Relaxed structures: Sc3IrGa5

Films of Sc3IrGa5 with (10-10) faces were cut to different thicknesses. Each has the bulk's composition, and bare surfaces. Indices refer to the conventional cell of the ordered crystal (P-62m). The in-plane lattice was held at the bulk's, and all atoms relaxed.

Sc3IrGa5 (P-62m), relaxed in PBEsol:
{"group": "P-62m", "cell": {"a": 6.595, "c": 4.069}, "sites": [["Ga", "2d", "1/3", "2/3", 0.5], ["Ga", "3g", 0, 0.2433, 0.5], ["Ir", "1a", 0, 0, 0], ["Sc", "3f", 0, 0.583, 0]]}

The (10-10) surface of Sc3IrGa5 (P-62m), 5.7 Å film, relaxed in r2SCAN:
9
Lattice="6.6335 0 0 0 4.0984 0 0 0 17.7591" pbc="T T F"
Sc 2.024 0 6.616
Ga 0.01 2.049 6.738
Ga 4.148 2.049 7.505
Ir 3.235 0 8.88
Sc 6.03 0 8.88
Ga 1.588 2.049 8.88
Ga 4.148 2.049 10.254
Ga 0.01 2.049 11.021
Sc 2.024 0 11.143

The (10-10) surface of Sc3IrGa5 (P-62m), 5.7 Å film, relaxed in PBEsol:
9
Lattice="6.5952 0 0 0 4.0685 0 0 0 17.7591" pbc="T T F"
Sc 2.014 0 6.629
Ga 0.01 2.034 6.74
Ga 4.125 2.034 7.507
Ir 3.216 0 8.88
Sc 6.002 0 8.88
Ga 1.569 2.034 8.88
Ga 4.125 2.034 10.252
Ga 0.01 2.034 11.019
Sc 2.014 0 11.13

The (10-10) surface of Sc3IrGa5 (P-62m), 11.4 Å film, relaxed in r2SCAN:
18
Lattice="6.6335 0 0 0 4.0984 0 0 0 23.4704" pbc="T T F"
Sc 1.967 0 6.634
Ga 0.064 2.049 6.744
Ga 4.254 2.049 7.59
Ir 3.287 0 8.829
Sc 6.066 0 8.796
Ga 1.646 2.049 8.868
Ga 4.074 2.049 10.276
Ga 6.588 2.049 10.776
Sc 1.906 0 11.239
Sc 5.222 0 12.231
Ga 3.271 2.049 12.695
Ga 0.757 2.049 13.195
Ir 6.604 0 14.642
Ga 4.963 2.049 14.603
Sc 2.75 0 14.674
Ga 0.937 2.049 15.881
Ga 3.38 2.049 16.726
Sc 5.284 0 16.836

The (10-10) surface of Sc3IrGa5 (P-62m), 11.4 Å film, relaxed in PBEsol:
18
Lattice="6.5952 0 0 0 4.0685 0 0 0 23.4704" pbc="T T F"
Sc 2.012 0 6.662
Ga 0.065 2.034 6.761
Ga 4.207 2.034 7.566
Sc 6.027 0 8.811
Ir 3.26 0 8.877
Ga 1.631 2.034 8.886
Ga 4.052 2.034 10.28
Ga 6.546 2.034 10.779
Sc 1.88 0 11.265
Sc 5.177 0 12.205
Ga 3.249 2.034 12.692
Ga 0.754 2.034 13.19
Ir 6.557 0 14.593
Ga 4.929 2.034 14.585
Sc 2.729 0 14.659
Ga 0.909 2.034 15.904
Ga 3.363 2.034 16.71
Sc 5.309 0 16.808

The (10-10) surface of Sc3IrGa5 (P-62m), 17.1 Å film, relaxed in r2SCAN:
27
Lattice="6.6335 0 0 0 4.0984 0 0 0 29.1817" pbc="T T F"
Sc 2.001 0 6.611
Ga 0.067 2.049 6.727
Ga 4.237 2.049 7.536
Ir 3.29 0 8.83
Sc 6.074 0 8.779
Ga 1.653 2.049 8.851
Ga 4.092 2.049 10.248
Ga 6.602 2.049 10.761
Sc 1.901 0 11.245
Sc 5.25 0 12.216
Ga 3.297 2.049 12.677
Ga 0.789 2.049 13.195
Sc 2.734 0 14.591
Ir 6.617 0 14.591
Ga 5.011 2.049 14.591
Ga 0.789 2.049 15.987
Ga 3.297 2.049 16.504
Sc 5.25 0 16.966
Sc 1.901 0 17.937
Ga 6.602 2.049 18.421
Ga 4.092 2.049 18.934
Ga 1.653 2.049 20.33
Ir 3.29 0 20.352
Sc 6.074 0 20.402
Ga 4.237 2.049 21.646
Ga 0.067 2.049 22.455
Sc 2.001 0 22.571

The (10-10) surface of Sc3IrGa5 (P-62m), 17.1 Å film, relaxed in PBEsol:
27
Lattice="6.5952 0 0 0 4.0685 0 0 0 29.1817" pbc="T T F"
Sc 2.031 0 6.657
Ga 0.069 2.034 6.761
Ga 4.199 2.034 7.541
Sc 6.037 0 8.811
Ir 3.267 0 8.886
Ga 1.64 2.034 8.882
Ga 4.073 2.034 10.272
Ga 6.563 2.034 10.78
Sc 1.881 0 11.277
Sc 5.211 0 12.217
Ga 3.277 2.034 12.688
Ga 0.782 2.034 13.199
Sc 2.726 0 14.591
Ir 6.575 0 14.591
Ga 4.974 2.034 14.591
Ga 0.782 2.034 15.982
Ga 3.277 2.034 16.493
Sc 5.211 0 16.964
Sc 1.881 0 17.905
Ga 6.563 2.034 18.402
Ga 4.073 2.034 18.909
Ir 3.267 0 20.295
Ga 1.64 2.034 20.299
Sc 6.037 0 20.371
Ga 4.199 2.034 21.641
Ga 0.069 2.034 22.421
Sc 2.031 0 22.525

The (10-10) surface of Sc3IrGa5 (P-62m), 22.8 Å film, relaxed in r2SCAN:
36
Lattice="6.6335 0 0 0 4.0984 0 0 0 34.893" pbc="T T F"
Sc 2.001 0 6.59
Ga 0.075 2.049 6.698
Ga 4.244 2.049 7.52
Ir 3.295 0 8.805
Sc 6.079 0 8.762
Ga 1.653 2.049 8.831
Ga 4.094 2.049 10.229
Ga 6.607 2.049 10.742
Sc 1.91 0 11.221
Sc 5.257 0 12.203
Ga 3.3 2.049 12.656
Ga 0.787 2.049 13.175
Sc 2.741 0 14.575
Ir 6.622 0 14.585
Ga 5.014 2.049 14.572
Ga 0.795 2.049 15.97
Ga 3.306 2.049 16.484
Sc 5.238 0 16.967
Sc 1.922 0 17.926
Ga 6.623 2.049 18.409
Ga 4.112 2.049 18.923
Ir 3.305 0 20.308
Sc 6.058 0 20.318
Ga 1.697 2.049 20.321
Ga 4.104 2.049 21.718
Ga 6.617 2.049 22.237
Sc 1.941 0 22.69
Sc 5.227 0 23.672
Ga 3.29 2.049 24.151
Ga 0.777 2.049 24.664
Sc 2.762 0 26.131
Ir 6.611 0 26.088
Ga 4.97 2.049 26.062
Ga 0.927 2.049 27.373
Ga 3.391 2.049 28.195
Sc 5.318 0 28.303

The (10-10) surface of Sc3IrGa5 (P-62m), 22.8 Å film, relaxed in PBEsol:
36
Lattice="6.5952 0 0 0 4.0685 0 0 0 34.893" pbc="T T F"
Sc 2.041 0 6.652
Ga 0.076 2.034 6.753
Ga 4.203 2.034 7.535
Sc 6.042 0 8.809
Ir 3.271 0 8.883
Ga 1.642 2.034 8.879
Ga 4.077 2.034 10.267
Ga 6.568 2.034 10.778
Sc 1.89 0 11.272
Sc 5.218 0 12.22
Ga 3.281 2.034 12.684
Ga 0.781 2.034 13.197
Sc 2.732 0 14.592
Ir 6.58 0 14.599
Ga 4.977 2.034 14.588
Ga 0.788 2.034 15.981
Ga 3.284 2.034 16.491
Sc 5.202 0 16.975
Sc 1.905 0 17.918
Ga 6.581 2.034 18.402
Ga 4.086 2.034 18.912
Ir 3.283 0 20.294
Sc 6.029 0 20.301
Ga 1.68 2.034 20.305
Ga 4.079 2.034 21.696
Ga 6.578 2.034 22.209
Sc 1.92 0 22.674
Sc 5.188 0 23.621
Ga 3.27 2.034 24.116
Ga 0.78 2.034 24.626
Ir 6.569 0 26.01
Ga 4.94 2.034 26.014
Sc 2.744 0 26.084
Ga 0.905 2.034 27.358
Ga 3.374 2.034 28.14
Sc 5.338 0 28.241
